Fr3YF6 (I4/m)

This crystal was derived from Fr3LuF6 (I4/m; itself a constructed crystal) by replacing Lu by Y.

How was it computed?
Structure relaxed by r2SCAN in our DFT code. Also run on that structure: the hybrid HSE06 (VASP). Relaxed separately: PBEsol (our DFT code).

Computing times, on virtual CPUs of a shared AMD EPYC server
Method | k-points | One run
r2SCAN (our DFT code) | 5×5×5 | 63 s on 1 CPU
PBEsol (our DFT code) | 5×5×5 | 37 s on 1 CPU
r2SCAN+D3(BJ) (our DFT code) | 5×5×5 | 32 s on 1 CPU
HSE06 (VASP) | 3×3×3 | not given
HSE12s (VASP) | 3×3×3 | not given
HSE06+BSE (VASP) | 4×4×4 | not given
One run is the wall time to compute the 10-atom cell from scratch, at fixed geometry with those k-points, plus any analysis of its bands, orbitals and charges, which differs between methods. The time of a method with +BSE in its name includes its semilocal bands and screening, but not the run whose gap it borrows.

Where are the atoms?
{"space_group": "I4/m (No. 87)", "abc_angstrom": [6.951, 6.951, 10.269], "angles": [90, 90, 90], "sites": [["F", "4e", 0, 0, 0.2875], ["F", "8h", 0.2157, 0.3695, 0], ["Y", "2b", 0, 0, 0.5], ["Fr", "2a", 0, 0, 0], ["Fr", "4d", 0, 0.5, 0.25]]}

Y has 6 F at 2.17 to 2.18 Å.

What does the calculation predict?
Band gap (eV): r2SCAN gives 6.34, HSE06 gives 7.47, PBEsol gives 5.53
Formation energy (eV/atom): r2SCAN gives −3.517, PBEsol gives −3.257
Volume per atom (Å³): r2SCAN gives 24.81, PBEsol gives 24.26
Harmonic-mean electron mass (m_e): r2SCAN gives 0.409, PBEsol gives 0.396
Long-wavelength refractive index: r2SCAN gives 1.51, PBEsol gives 1.56
Highest TO phonon at Γ (cm⁻¹): r2SCAN gives 461, PBEsol gives 456

In r2SCAN the gap is indirect; the valence edge is mainly F p; the conduction edge is mainly Fr s. BEEF-vdW in the program VASP disagrees on the volume per atom, giving 26.93 Å³. Excitons were added by the Bethe-Salpeter equation (HSE06+BSE, in VASP), on PBEsol bands moved rigidly to the gap of HSE06. The equation's k-mesh and limited bands can put its refractive index 5% off, or 10% near the absorption edge. HSE06's gap is often 1 to 3 eV too narrow in a wide-gap crystal, and about 1 eV in a thin film, which puts the excitons too low by as much, and an index up to 15% too high. In HSE06+BSE, the mean refractive index at 589 nm is 1.58.

What is known of its stability?
At 0 K, r2SCAN finds a vibration that is very soft or unstable.